Relaxed structures: amorphous Mg0.8Si0.2O0.73N0.31 on GaN

The learned potential PET-MAD made the insulator by melting and quenching. DFT then relaxed each cell, the stacks only partly.

A periodic stack with two interfaces, and hydrogen caps where the channel is cut (Ga120H18Mg55N144O56Si14), relaxed in r2SCAN:
407
Lattice="9.5674 5.5237 0 -9.5674 5.5237 0 0 0 48.2672" pbc="T T T"
Ga -1.586 2.672 0.07
Ga 3.219 5.441 0.106
Ga 0.013 5.476 0.147
Ga 4.772 8.18 0.057
Ga 1.587 8.268 0.135
Ga 0.021 10.989 0.057
N 0.037 1.797 0.606
N -4.787 4.519 0.631
N 4.851 4.541 0.608
N -6.318 7.333 0.571
N -3.139 7.286 0.611
N 6.407 7.263 0.614
N -1.588 10.073 0.593
N -1.558 4.495 0.684
N 1.613 4.52 0.678
N -7.952 4.6 0.652
N -0.019 7.337 0.676
N 3.173 7.295 0.697
Ga -6.358 7.358 2.539
Ga 0.014 1.842 2.594
Ga -7.958 4.613 2.596
Ga -4.787 4.602 2.562
Ga -1.6 4.593 2.617
Ga 1.6 4.586 2.616
Ga 4.807 4.586 2.571
Ga 6.381 7.345 2.591
Ga -3.181 7.357 2.55
Ga -0.014 7.37 2.611
Ga 3.19 7.358 2.627
Ga -1.6 10.114 2.563
N 0 0 3.237
N -4.784 2.762 3.237
N -1.595 2.762 3.237
N 1.595 2.762 3.237
N 4.784 2.762 3.237
N -6.378 5.524 3.237
N -3.189 5.524 3.237
N 0 5.524 3.237
N 3.189 5.524 3.237
N 6.378 5.524 3.237
N -1.595 8.286 3.237
N 1.595 8.286 3.237
Ga 0 0 5.194
Ga -4.784 2.762 5.194
Ga -1.595 2.762 5.194
Ga 1.595 2.762 5.194
Ga 4.784 2.762 5.194
Ga -6.378 5.524 5.194
Ga -3.189 5.524 5.194
Ga 0 5.524 5.194
Ga 3.189 5.524 5.194
Ga 6.378 5.524 5.194
Ga -1.595 8.286 5.194
Ga 1.595 8.286 5.194
N -3.189 1.841 5.835
N 0 1.841 5.835
N 3.189 1.841 5.835
N -7.973 4.603 5.835
N -4.784 4.603 5.835
N -1.595 4.603 5.835
N 1.595 4.603 5.835
N 4.784 4.603 5.835
N 7.973 4.603 5.835
N -3.189 7.365 5.835
N 0 7.365 5.835
N 3.189 7.365 5.835
Ga -3.189 1.841 7.792
Ga 0 1.841 7.792
Ga 3.189 1.841 7.792
Ga -7.973 4.603 7.792
Ga -4.784 4.603 7.792
Ga -1.595 4.603 7.792
Ga 1.595 4.603 7.792
Ga 4.784 4.603 7.792
Ga 7.973 4.603 7.792
Ga -3.189 7.365 7.792
Ga 0 7.365 7.792
Ga 3.189 7.365 7.792
N 0 0 8.432
N -4.784 2.762 8.432
N -1.595 2.762 8.432
N 1.595 2.762 8.432
N 4.784 2.762 8.432
N -6.378 5.524 8.432
N -3.189 5.524 8.432
N 0 5.524 8.432
N 3.189 5.524 8.432
N 6.378 5.524 8.432
N -1.595 8.286 8.432
N 1.595 8.286 8.432
Ga 0 0 10.389
Ga -4.784 2.762 10.389
Ga -1.595 2.762 10.389
Ga 1.595 2.762 10.389
Ga 4.784 2.762 10.389
Ga -6.378 5.524 10.389
Ga -3.189 5.524 10.389
Ga 0 5.524 10.389
Ga 3.189 5.524 10.389
Ga 6.378 5.524 10.389
Ga -1.595 8.286 10.389
Ga 1.595 8.286 10.389
N -3.189 1.841 11.029
N 0 1.841 11.029
N 3.189 1.841 11.029
N -7.973 4.603 11.029
N -4.784 4.603 11.029
N -1.595 4.603 11.029
N 1.595 4.603 11.029
N 4.784 4.603 11.029
N 7.973 4.603 11.029
N -3.189 7.365 11.029
N 0 7.365 11.029
N 3.189 7.365 11.029
H -3.189 1.841 12.049
H 0 1.841 12.049
H 3.189 1.841 12.049
H -7.973 4.603 12.049
H -1.595 4.603 12.049
H 4.784 4.603 12.049
H -3.189 7.365 12.049
H 0 7.365 12.049
H 3.189 7.365 12.049
H -3.189 1.841 16.009
H 0 1.841 16.009
H 3.189 1.841 16.009
H -7.973 4.603 16.009
H -1.595 4.603 16.009
H 4.784 4.603 16.009
H -3.189 7.365 16.009
H 0 7.365 16.009
H 3.189 7.365 16.009
N -3.189 1.841 17.029
N 0 1.841 17.029
N 3.189 1.841 17.029
N -7.973 4.603 17.029
N -4.784 4.603 17.029
N -1.595 4.603 17.029
N 1.595 4.603 17.029
N 4.784 4.603 17.029
N 7.973 4.603 17.029
N -3.189 7.365 17.029
N 0 7.365 17.029
N 3.189 7.365 17.029
Ga 0 0 17.669
Ga -4.784 2.762 17.669
Ga -1.595 2.762 17.669
Ga 1.595 2.762 17.669
Ga 4.784 2.762 17.669
Ga -6.378 5.524 17.669
Ga -3.189 5.524 17.669
Ga 0 5.524 17.669
Ga 3.189 5.524 17.669
Ga 6.378 5.524 17.669
Ga -1.595 8.286 17.669
Ga 1.595 8.286 17.669
N 0 0 19.626
N -4.784 2.762 19.626
N -1.595 2.762 19.626
N 1.595 2.762 19.626
N 4.784 2.762 19.626
N -6.378 5.524 19.626
N -3.189 5.524 19.626
N 0 5.524 19.626
N 3.189 5.524 19.626
N 6.378 5.524 19.626
N -1.595 8.286 19.626
N 1.595 8.286 19.626
Ga -3.189 1.841 20.266
Ga 0 1.841 20.266
Ga 3.189 1.841 20.266
Ga -7.973 4.603 20.266
Ga -4.784 4.603 20.266
Ga -1.595 4.603 20.266
Ga 1.595 4.603 20.266
Ga 4.784 4.603 20.266
Ga 7.973 4.603 20.266
Ga -3.189 7.365 20.266
Ga 0 7.365 20.266
Ga 3.189 7.365 20.266
N -3.189 1.841 22.223
N 0 1.841 22.223
N 3.189 1.841 22.223
N -7.973 4.603 22.223
N -4.784 4.603 22.223
N -1.595 4.603 22.223
N 1.595 4.603 22.223
N 4.784 4.603 22.223
N 7.973 4.603 22.223
N -3.189 7.365 22.223
N 0 7.365 22.223
N 3.189 7.365 22.223
Ga 0 0 22.863
Ga -4.784 2.762 22.863
Ga -1.595 2.762 22.863
Ga 1.595 2.762 22.863
Ga 4.784 2.762 22.863
Ga -6.378 5.524 22.863
Ga -3.189 5.524 22.863
Ga 0 5.524 22.863
Ga 3.189 5.524 22.863
Ga 6.378 5.524 22.863
Ga -1.595 8.286 22.863
Ga 1.595 8.286 22.863
N 0 0 24.82
N -4.784 2.762 24.82
N -1.595 2.762 24.82
N 1.595 2.762 24.82
N 4.784 2.762 24.82
N -6.378 5.524 24.82
N -3.189 5.524 24.82
N 0 5.524 24.82
N 3.189 5.524 24.82
N 6.378 5.524 24.82
N -1.595 8.286 24.82
N 1.595 8.286 24.82
Ga -0.01 1.869 25.449
Ga -7.963 4.598 25.447
Ga 7.954 4.623 25.44
Ga -3.203 7.358 25.406
Ga 3.185 1.841 25.455
Ga -3.187 1.861 25.5
Ga -4.78 4.614 25.493
Ga -1.598 4.608 25.529
Ga 1.592 4.621 25.494
Ga 4.782 4.62 25.466
Ga 0.015 7.357 25.472
Ga 3.195 7.378 25.492
N -3.232 7.443 27.313
N -3.204 1.925 27.431
N -0.01 1.933 27.372
N 3.175 1.894 27.405
N -7.982 4.625 27.386
N -4.789 4.715 27.429
N 4.755 4.677 27.429
N 7.911 4.68 27.4
N 3.174 7.435 27.44
N -1.615 4.681 27.512
N 1.581 4.682 27.484
N -0.003 7.397 27.46
Ga -1.635 8.331 27.83
Ga -0.008 0.08 27.863
Ga 1.583 2.811 28.011
Ga 4.761 2.829 27.954
Ga -6.417 5.572 28.064
Ga 3.192 5.618 28.093
Ga -3.217 5.667 28.111
Ga 6.304 5.653 28.097
Ga 1.591 8.342 28.095
Ga -1.611 2.797 28.23
Ga -4.783 2.878 28.168
Ga -0.019 5.567 28.184
O -0.063 0.087 29.675
O -1.836 8.336 29.71
O 1.66 2.828 29.877
O 4.907 2.841 29.856
O -6.584 5.645 29.911
N -4.853 3.052 29.99
O 3.215 5.683 29.989
O 6.281 5.671 29.994
N -3.209 6.078 30.021
O 1.506 8.342 30.014
N -1.515 2.81 30.098
O 0.045 5.627 30.169
Mg 7.925 4.725 30.31
Si -3.232 7.723 30.466
Mg 0.12 1.809 30.578
Mg 1.81 4.561 30.714
Mg -1.834 4.697 30.659
Mg -4.829 4.947 30.652
Mg 3.227 7.553 30.656
Mg -0.141 7.548 30.83
Mg 1.294 10.265 30.772
Mg 3.099 1.903 30.895
Mg -3.298 2.259 30.934
Mg 4.828 4.838 31.135
O -0.454 9.421 31.624
O 3.314 3.693 32.048
N -3.126 8.625 31.975
O 1.048 0.856 32.094
O -3.21 4.085 32.11
O -5.474 6.33 32.32
Si -1.555 8.942 32.742
N 4.777 6.316 33.084
O -0.956 7.465 33.1
Mg -4.816 7.989 33.107
O -6.417 3.859 33.261
Mg -4.663 4.763 33.266
Mg -7.112 5.707 33.29
Mg -0.083 1.027 33.747
Mg -2.136 4.301 33.666
Mg 3.456 4.811 33.656
N 8.039 4.7 33.913
Mg 3.409 7.636 34.137
Mg 6.534 6.493 34.186
N -1.445 2.461 34.336
O -3.437 5.704 34.429
O 2.028 5.934 34.351
Mg -1.807 6.799 34.709
N 3.89 2.923 35.048
N -7.908 6.442 35.039
N -0.702 5.162 35.06
Si 0.98 5.304 35.428
Si -0.72 3.453 35.509
Si -1.941 9.762 35.488
Si 2.355 2.361 35.642
N 1.068 3.546 35.695
Mg -4.321 6.755 35.812
N -2.743 8.299 35.867
Mg -8.449 4.882 36.119
O 6.662 5.506 36.056
O 3.576 8.295 36.089
Mg 5.129 4.142 36.305
O -0.677 9.859 36.597
O 1.422 6.004 36.87
O -1.362 3.23 37.028
N -4.779 5.299 37.227
Si -5.778 3.92 37.252
O 2.507 2.366 37.397
O -7.332 4.542 37.612
Mg 3.244 6.916 37.59
O 4.267 5.164 37.74
Mg -1.721 8.277 37.735
Mg 0.409 2.617 37.768
Mg -2.744 4.732 37.762
Mg 7.852 5.755 37.77
Mg 2.464 4.42 37.971
Mg -6.368 6.281 38.214
O -1.689 6.396 38.222
O 0.018 0.895 38.61
Mg 0.291 6.269 38.584
O 4.075 8.484 38.581
O 6.986 4.211 38.813
O 0.746 4.144 38.874
Mg 5.542 5.462 39.31
O 2.285 6.231 39.262
Mg 1.159 10.129 39.444
O 0.029 8.291 39.487
O -3.204 4.511 39.726
O 7.291 6.803 39.716
Mg -5.125 4.33 39.979
O -6.657 5.652 40.023
Mg -2.186 6.138 40.122
Si -0.627 1.113 40.186
Mg -1.507 9.324 40.399
Si 0.51 4.139 40.508
Mg -2.344 3.054 40.667
Si 2.767 5.822 40.738
N -0.236 2.631 40.93
N -0.457 5.482 40.907
O 4.382 5.558 40.886
N -0.223 10.75 40.983
Mg 0.272 7.332 41.207
N 2.088 4.315 41.304
O -2.189 7.769 41.512
O 2.193 7.03 41.759
Mg -6.329 6.321 41.874
O -5.354 4.473 42.01
O -4.812 7.722 42.046
Mg 4.059 3.992 42.183
O -2.786 3.557 42.473
Si -3.321 7.537 42.74
Mg 0.892 2.901 42.785
Mg -1.295 4.919 42.766
Mg -9.276 5.434 42.9
Si -4.024 4.459 43.02
Mg 2.769 8.525 43.041
O 1.838 1.26 43.262
Mg 2.032 5.563 43.354
N -3.23 5.967 43.386
O 1.153 9.433 43.776
N 0.312 4.544 43.894
O 3.683 4.607 43.949
O -3.053 8.713 43.89
O -1.008 0.744 44.127
O -4.705 3.739 44.303
O 2.824 7.153 44.451
Mg 4.422 6.14 45.282
Mg -7.84 6.376 45.328
Mg 0.194 9.167 45.497
Mg 3.3 3.583 45.584
Mg -4.568 6.157 45.62
Si 8.074 6.193 45.642
Si -3.046 8.987 45.58
Mg -3.353 3.334 45.735
Mg 0.024 3.72 45.678
Mg -1.54 6.253 45.697
Mg 3.268 8.931 45.678
Mg 1.671 6.437 45.927
N 6.606 5.269 46.025
N -6.36 5.394 46.217
N -4.488 8.263 46.203
N -1.579 8.267 46.163
O -1.611 2.262 46.273
O 1.604 2.669 46.292
N -3.002 5.156 46.381
O 9.453 5.524 46.381
O 3.132 5.304 46.544
O 4.753 7.82 46.501
O 0.068 5.501 46.566
O 1.552 8.262 46.563
Ga 6.399 5.44 48.118
Ga -6.343 5.475 48.084
Ga -4.69 8.214 48.14
Ga -1.576 8.221 48.139
Ga 1.655 2.699 48.222
Ga -3.155 5.404 48.207

A periodic stack with two interfaces, and hydrogen caps where the channel is cut (Ga120H18Mg55N144O56Si14), relaxed in r2SCAN:
407
Lattice="9.5674 5.5237 0 -9.5674 5.5237 0 0 0 46.7475" pbc="T T T"
Ga 1.447 2.766 0.024
Ga 4.687 2.785 0.016
Ga -1.7 2.756 0.062
Ga -1.637 8.277 0.131
Ga -3.257 5.511 0.377
N -0.11 1.766 0.614
N 3.081 1.882 0.636
N -0.034 7.306 0.608
N 3.142 7.347 0.587
N 1.534 10.096 0.612
N -3.289 1.913 0.681
N -4.882 4.634 0.656
N -1.626 4.63 0.654
N 1.473 4.581 0.668
N 4.735 4.605 0.66
N 7.865 4.613 0.651
N -3.268 7.371 0.656
Ga 3.183 7.363 2.54
Ga -0.011 1.821 2.577
Ga 3.172 1.848 2.584
Ga -4.82 4.586 2.621
Ga -1.569 4.603 2.623
Ga 1.581 4.604 2.588
Ga 4.779 4.611 2.584
Ga 7.959 4.621 2.587
Ga 0.015 7.346 2.561
Ga -3.2 7.387 2.643
Ga 6.36 7.373 2.594
Ga 1.582 10.116 2.559
N 0 0 3.237
N -4.784 2.762 3.237
N -1.595 2.762 3.237
N 1.595 2.762 3.237
N 4.784 2.762 3.237
N -6.378 5.524 3.237
N -3.189 5.524 3.237
N 0 5.524 3.237
N 3.189 5.524 3.237
N 6.378 5.524 3.237
N -1.595 8.286 3.237
N 1.595 8.286 3.237
Ga 0 0 5.194
Ga -4.784 2.762 5.194
Ga -1.595 2.762 5.194
Ga 1.595 2.762 5.194
Ga 4.784 2.762 5.194
Ga -6.378 5.524 5.194
Ga -3.189 5.524 5.194
Ga 0 5.524 5.194
Ga 3.189 5.524 5.194
Ga 6.378 5.524 5.194
Ga -1.595 8.286 5.194
Ga 1.595 8.286 5.194
N -3.189 1.841 5.835
N 0 1.841 5.835
N 3.189 1.841 5.835
N -7.973 4.603 5.835
N -4.784 4.603 5.835
N -1.595 4.603 5.835
N 1.595 4.603 5.835
N 4.784 4.603 5.835
N 7.973 4.603 5.835
N -3.189 7.365 5.835
N 0 7.365 5.835
N 3.189 7.365 5.835
Ga -3.189 1.841 7.792
Ga 0 1.841 7.792
Ga 3.189 1.841 7.792
Ga -7.973 4.603 7.792
Ga -4.784 4.603 7.792
Ga -1.595 4.603 7.792
Ga 1.595 4.603 7.792
Ga 4.784 4.603 7.792
Ga 7.973 4.603 7.792
Ga -3.189 7.365 7.792
Ga 0 7.365 7.792
Ga 3.189 7.365 7.792
N 0 0 8.432
N -4.784 2.762 8.432
N -1.595 2.762 8.432
N 1.595 2.762 8.432
N 4.784 2.762 8.432
N -6.378 5.524 8.432
N -3.189 5.524 8.432
N 0 5.524 8.432
N 3.189 5.524 8.432
N 6.378 5.524 8.432
N -1.595 8.286 8.432
N 1.595 8.286 8.432
Ga 0 0 10.389
Ga -4.784 2.762 10.389
Ga -1.595 2.762 10.389
Ga 1.595 2.762 10.389
Ga 4.784 2.762 10.389
Ga -6.378 5.524 10.389
Ga -3.189 5.524 10.389
Ga 0 5.524 10.389
Ga 3.189 5.524 10.389
Ga 6.378 5.524 10.389
Ga -1.595 8.286 10.389
Ga 1.595 8.286 10.389
N -3.189 1.841 11.029
N 0 1.841 11.029
N 3.189 1.841 11.029
N -7.973 4.603 11.029
N -4.784 4.603 11.029
N -1.595 4.603 11.029
N 1.595 4.603 11.029
N 4.784 4.603 11.029
N 7.973 4.603 11.029
N -3.189 7.365 11.029
N 0 7.365 11.029
N 3.189 7.365 11.029
H -3.189 1.841 12.049
H 0 1.841 12.049
H 3.189 1.841 12.049
H -7.973 4.603 12.049
H -1.595 4.603 12.049
H 4.784 4.603 12.049
H -3.189 7.365 12.049
H 0 7.365 12.049
H 3.189 7.365 12.049
H -3.189 1.841 16.009
H 0 1.841 16.009
H 3.189 1.841 16.009
H -7.973 4.603 16.009
H -1.595 4.603 16.009
H 4.784 4.603 16.009
H -3.189 7.365 16.009
H 0 7.365 16.009
H 3.189 7.365 16.009
N -3.189 1.841 17.029
N 0 1.841 17.029
N 3.189 1.841 17.029
N -7.973 4.603 17.029
N -4.784 4.603 17.029
N -1.595 4.603 17.029
N 1.595 4.603 17.029
N 4.784 4.603 17.029
N 7.973 4.603 17.029
N -3.189 7.365 17.029
N 0 7.365 17.029
N 3.189 7.365 17.029
Ga 0 0 17.669
Ga -4.784 2.762 17.669
Ga -1.595 2.762 17.669
Ga 1.595 2.762 17.669
Ga 4.784 2.762 17.669
Ga -6.378 5.524 17.669
Ga -3.189 5.524 17.669
Ga 0 5.524 17.669
Ga 3.189 5.524 17.669
Ga 6.378 5.524 17.669
Ga -1.595 8.286 17.669
Ga 1.595 8.286 17.669
N 0 0 19.626
N -4.784 2.762 19.626
N -1.595 2.762 19.626
N 1.595 2.762 19.626
N 4.784 2.762 19.626
N -6.378 5.524 19.626
N -3.189 5.524 19.626
N 0 5.524 19.626
N 3.189 5.524 19.626
N 6.378 5.524 19.626
N -1.595 8.286 19.626
N 1.595 8.286 19.626
Ga -3.189 1.841 20.266
Ga 0 1.841 20.266
Ga 3.189 1.841 20.266
Ga -7.973 4.603 20.266
Ga -4.784 4.603 20.266
Ga -1.595 4.603 20.266
Ga 1.595 4.603 20.266
Ga 4.784 4.603 20.266
Ga 7.973 4.603 20.266
Ga -3.189 7.365 20.266
Ga 0 7.365 20.266
Ga 3.189 7.365 20.266
N -3.189 1.841 22.223
N 0 1.841 22.223
N 3.189 1.841 22.223
N -7.973 4.603 22.223
N -4.784 4.603 22.223
N -1.595 4.603 22.223
N 1.595 4.603 22.223
N 4.784 4.603 22.223
N 7.973 4.603 22.223
N -3.189 7.365 22.223
N 0 7.365 22.223
N 3.189 7.365 22.223
Ga 0 0 22.863
Ga -4.784 2.762 22.863
Ga -1.595 2.762 22.863
Ga 1.595 2.762 22.863
Ga 4.784 2.762 22.863
Ga -6.378 5.524 22.863
Ga -3.189 5.524 22.863
Ga 0 5.524 22.863
Ga 3.189 5.524 22.863
Ga 6.378 5.524 22.863
Ga -1.595 8.286 22.863
Ga 1.595 8.286 22.863
N 0 0 24.82
N -4.784 2.762 24.82
N -1.595 2.762 24.82
N 1.595 2.762 24.82
N 4.784 2.762 24.82
N -6.378 5.524 24.82
N -3.189 5.524 24.82
N 0 5.524 24.82
N 3.189 5.524 24.82
N 6.378 5.524 24.82
N -1.595 8.286 24.82
N 1.595 8.286 24.82
Ga -7.964 4.626 25.416
Ga -0.016 7.358 25.431
Ga 3.219 7.352 25.439
Ga -3.179 1.839 25.483
Ga -0.002 1.851 25.465
Ga -4.762 4.607 25.458
Ga -1.603 4.608 25.497
Ga 1.602 4.606 25.474
Ga 4.793 4.6 25.492
Ga 7.971 4.605 25.467
Ga -6.367 7.37 25.467
Ga -3.186 7.354 25.507
N -4.68 4.617 27.35
N -3.138 1.833 27.423
N 0.026 1.859 27.413
N -7.914 4.624 27.378
N 1.644 4.621 27.42
N 4.828 4.613 27.448
N -6.325 7.381 27.401
N 0.037 7.383 27.407
N 3.249 7.363 27.423
N -1.546 10.137 27.408
N -1.553 4.636 27.451
N -3.123 7.368 27.471
Ga 1.652 8.3 27.708
Ga 1.643 2.765 28.009
Ga -9.516 5.534 28.005
Ga -6.261 5.522 28.035
Ga -4.707 2.806 28.085
Ga -1.573 2.795 28.077
Ga 0.056 5.537 28.067
Ga 3.237 5.522 28.113
Ga 6.434 5.524 28.097
Ga -4.73 8.285 28.098
Ga -1.54 8.322 28.084
Ga -3.143 5.529 28.22
O -9.392 5.514 29.848
O 1.635 2.742 29.862
O -1.502 2.818 29.944
N -4.651 2.928 29.941
N -6.111 5.422 29.865
O 0.138 5.635 29.899
O -1.398 8.385 29.941
O 3.251 5.549 29.965
O 6.544 5.481 29.952
O -4.671 8.3 29.952
N -3.228 5.455 30.183
Si -4.727 4.574 30.417
Mg 0.068 1.83 30.599
Mg 3.218 1.901 30.737
Mg -3.091 1.796 30.78
Mg 1.685 4.513 30.834
Mg -7.832 4.705 30.803
Mg -2.987 7.542 30.808
Mg -1.365 10.212 30.833
Mg 4.835 4.589 30.935
Mg -1.288 4.654 30.896
Mg 3.524 7.294 30.941
Mg -0.058 7.286 31.014
N 1.771 8.181 31.52
O -1.082 1.16 32.089
O 3.282 3.643 32.087
O -4.964 4.445 32.121
O -7.17 6.169 32.103
O 5.101 6.596 32.1
O -1.705 6.815 32.305
O 6.17 3.663 32.402
N 0.281 4.318 32.421
N -0.074 9.802 32.647
Si -6.125 5.334 33.01
Mg -3.192 5.616 33.026
Si 1.299 8.778 33.073
Mg -0.706 2.788 33.25
Mg 4.594 2.814 33.319
O -2.585 3.473 33.264
Si 9.045 5.75 33.391
Mg 2.016 4.141 33.548
Mg 5.904 5.38 33.489
Mg -1.72 8.564 33.536
O -5.004 6.401 33.611
Mg 5.03 7.941 33.584
N -6.991 4.162 33.926
Mg -0.162 5.808 33.948
O 0.662 7.655 34.108
O 7.685 5.383 34.238
N 0.342 1.258 34.461
O -2.192 5.493 34.793
O 4.928 6.33 34.844
Si -2.61 3.91 34.899
O 4.056 3.536 34.993
O -4.174 3.612 35.158
N 1.336 5.098 35.366
O -2.378 8.245 35.351
Mg -8.11 5.397 35.52
Mg -5.965 3.874 35.711
Mg 3.41 5.282 35.72
N -1.518 3.029 35.821
Mg 0.611 2.979 35.787
Mg -1.293 0.893 35.983
Mg 1.451 7.411 36.105
Mg -6 7.509 36.166
Mg 5.732 3.858 36.332
O -6.339 5.625 36.383
Mg -2.678 6.636 36.52
O 0.814 9.306 36.501
Mg -1.119 9.116 36.573
Mg 5.222 6.921 36.712
O 3.393 7.755 36.657
O 7.215 5.07 36.963
N 1.974 2.882 37.354
Si -1.902 3.511 37.471
O -2.916 4.823 37.461
Mg 1.09 4.877 37.519
O 4.422 5.101 37.458
N -4.38 7.608 37.565
N 0.021 0.835 37.784
O -2.925 2.251 37.947
Mg -5.038 5.629 37.967
O -1.319 7.622 37.972
Mg 3.67 3.338 38.333
Mg 1.163 10.251 38.252
Si 0.778 2.208 38.443
N -0.438 3.632 38.369
N 1.365 6.736 38.372
Mg 3.033 8.02 38.562
Mg 7.74 6.045 38.709
Mg -2.975 8.267 38.944
O -6.487 4.509 38.992
Si -0.041 7.436 39.023
Mg 4.872 5.392 39.407
O 0.282 8.969 39.607
O 6.674 4.642 39.708
Mg -3.484 2.959 39.767
O 4.484 7.316 39.75
N 1.491 1.879 40.074
N 3.584 4.027 40.225
O -0.365 6.478 40.337
O -1.821 2.151 40.392
Mg -0.814 4.115 40.383
O -2.887 4.728 40.431
Mg 1.673 6.013 40.402
Mg -6.737 5.733 40.559
O -2.848 7.52 40.769
Si 2.21 3.252 40.908
O -5.009 6.322 41.042
O 1.051 4.372 41.091
Si -3.444 6 41.292
Mg -2.111 9.586 41.396
Mg 4.757 2.851 41.471
Mg 0.993 8.907 41.497
Mg 4.114 7.37 41.622
O 2.156 7.344 41.776
Mg 0.646 1.105 42.03
Si -1.869 1.95 42.013
O -7.666 5.003 42.145
Mg -1.175 6.876 42.062
O 8.2 5.893 42.186
O 2.775 2.594 42.344
N -3.441 2.316 42.565
N -0.556 2.853 42.672
N -0.655 8.712 42.669
O 5.98 3.788 42.795
N -2.873 5.937 42.905
O 4.132 6.327 43.2
Mg -3.132 4.066 43.734
Mg 7.538 5.032 43.822
Mg 2.187 6.475 43.771
Mg -6.824 4.175 43.912
Mg -3.21 7.684 43.944
Si 5.343 7.168 43.98
Mg 4.612 4.589 44.089
Mg 2.889 2.039 44.2
Si -0.228 3.453 44.222
Si -0.166 8.79 44.268
N -4.828 3.078 44.741
O 0.013 5.055 44.682
N 1.38 8.208 44.718
O 1.076 2.636 44.902
O -6.574 5.77 44.92
N 6.099 5.909 44.876
O -4.888 8.224 44.914
O -0.301 10.39 44.867
O -1.672 3.138 45.005
O 2.91 5.072 44.996
O -1.577 8.158 45.032
Ga -4.867 2.809 46.612
Ga -0.037 5.483 46.575
Ga 1.559 8.245 46.626
Ga 3.099 5.463 46.74
Ga -6.476 5.569 46.716
Ga 6.274 5.618 46.712
Ga -0.081 10.952 46.681
